Relaxed crystal structures

NiCu2Al3 (P-3m1), relaxed in r2SCAN:
{"group": "P-3m1", "cell": {"a": 4.128, "c": 5.057}, "sites": [["Al", "1a", 0, 0, 0], ["Ni", "1b", 0, 0, 0.5], ["Cu", "2d", "1/3", "2/3", 0.1669], ["Al", "2d", "1/3", "2/3", 0.6602]]}

LiPd2Al3 (P-3m1), relaxed in r2SCAN:
{"group": "P-3m1", "cell": {"a": 4.293, "c": 5.274}, "sites": [["Al", "1a", 0, 0, 0], ["Li", "1b", 0, 0, 0.5], ["Pd", "2d", "1/3", "2/3", 0.1802], ["Al", "2d", "1/3", "2/3", 0.6709]]}

Au2GaAl3 (Pn-3m), relaxed in r2SCAN:
{"group": "Pn-3m", "origin": 2, "cell": {"a": 6.022}, "sites": [["Ga", "2a", 0.25, 0.25, 0.25], ["Au", "4b", 0, 0, 0], ["Al", "6d", 0.25, 0.75, 0.75]]}

Au2InAl3 (R-3m), relaxed in r2SCAN:
{"group": "R-3m", "cell": {"a": 4.319, "c": 43.173}, "sites": [["Au", "6c", 0, 0, 0.382], ["Au", "6c", 0, 0, 0.127], ["In", "6c", 0, 0, 0.3127], ["Al", "6c", 0, 0, 0.0674], ["Al", "6c", 0, 0, 0.4414], ["Al", "6c", 0, 0, 0.1873]]}

Au2Al3Sn (R-3m), relaxed in r2SCAN:
{"group": "R-3m", "cell": {"a": 4.31, "c": 44.506}, "sites": [["Au", "6c", 0, 0, 0.3854], ["Au", "6c", 0, 0, 0.1279], ["Sn", "6c", 0, 0, 0.3103], ["Al", "6c", 0, 0, 0.0701], ["Al", "6c", 0, 0, 0.443], ["Al", "6c", 0, 0, 0.1863]]}

Au2Al3Pb (R-3m), relaxed in r2SCAN:
{"group": "R-3m", "cell": {"a": 4.265, "c": 47.956}, "sites": [["Au", "6c", 0, 0, 0.3934], ["Au", "6c", 0, 0, 0.1304], ["Pb", "6c", 0, 0, 0.3067], ["Al", "6c", 0, 0, 0.0759], ["Al", "6c", 0, 0, 0.4464], ["Al", "6c", 0, 0, 0.1846]]}

Au2Al3Pb (P-3m1), relaxed in r2SCAN:
{"group": "P-3m1", "cell": {"a": 4.255, "c": 15.984}, "sites": [["Pb", "2d", "1/3", "2/3", 0.0787], ["Au", "2c", 0, 0, 0.18], ["Al", "2d", "2/3", "1/3", 0.2283], ["Al", "2c", 0, 0, 0.3391], ["Au", "2d", "2/3", "1/3", 0.3918], ["Al", "2d", "1/3", "2/3", 0.4455]]}

Au2Al3Pb (P-3m1), relaxed in PBEsol:
{"group": "P-3m1", "cell": {"a": 4.246, "c": 15.822}, "sites": [["Pb", "2d", "1/3", "2/3", 0.0758], ["Au", "2c", 0, 0, 0.1768], ["Al", "2d", "2/3", "1/3", 0.2253], ["Al", "2c", 0, 0, 0.3374], ["Au", "2d", "2/3", "1/3", 0.3906], ["Al", "2d", "1/3", "2/3", 0.4449]]}

Au2Al3Bi (P-3m1), relaxed in r2SCAN:
{"group": "P-3m1", "cell": {"a": 4.276, "c": 15.868}, "sites": [["Bi", "2d", "1/3", "2/3", 0.0853], ["Au", "2c", 0, 0, 0.1792], ["Al", "2d", "2/3", "1/3", 0.2269], ["Al", "2c", 0, 0, 0.3396], ["Au", "2d", "2/3", "1/3", 0.3915], ["Al", "2d", "1/3", "2/3", 0.4443]]}

Au2Al3Bi (R-3m), relaxed in r2SCAN:
{"group": "R-3m", "cell": {"a": 4.293, "c": 47.719}, "sites": [["Au", "6c", 0, 0, 0.3941], ["Au", "6c", 0, 0, 0.1307], ["Bi", "6c", 0, 0, 0.3034], ["Al", "6c", 0, 0, 0.076], ["Al", "6c", 0, 0, 0.4475], ["Al", "6c", 0, 0, 0.1853]]}

Au2TlAl3 (R-3m), relaxed in r2SCAN:
{"group": "R-3m", "cell": {"a": 4.237, "c": 48.543}, "sites": [["Au", "6c", 0, 0, 0.394], ["Au", "6c", 0, 0, 0.1306], ["Tl", "6c", 0, 0, 0.3099], ["Al", "6c", 0, 0, 0.0773], ["Al", "6c", 0, 0, 0.4469], ["Al", "6c", 0, 0, 0.1842]]}

Au2Al3Pb (P4/nmm), relaxed in r2SCAN:
{"group": "P4/nmm", "origin": 1, "cell": {"a": 4.214, "c": 13.405}, "sites": [["Al", "2a", 0, 0, 0], ["Al", "4f", 0, 0, 0.2259], ["Au", "2c", 0, 0.5, 0.1134], ["Au", "2c", 0, 0.5, 0.6604], ["Pb", "2c", 0, 0.5, 0.4289]]}

Au2Al3Pb (P-3m1), relaxed in r2SCAN:
{"group": "P-3m1", "cell": {"a": 4.251, "c": 32.028}, "sites": [["Au", "1a", 0, 0, 0], ["Al", "2d", "2/3", "1/3", 0.0263], ["Al", "2c", 0, 0, 0.082], ["Au", "2d", "2/3", "1/3", 0.1057], ["Pb", "2d", "1/3", "2/3", 0.1563], ["Pb", "2c", 0, 0, 0.235], ["Au", "2d", "2/3", "1/3", 0.2859], ["Al", "2d", "1/3", "2/3", 0.3098], ["Al", "2d", "2/3", "1/3", 0.3655], ["Au", "2d", "1/3", "2/3", 0.3915], ["Al", "2c", 0, 0, 0.419], ["Al", "2d", "1/3", "2/3", 0.473], ["Au", "1b", 0, 0, 0.5]]}
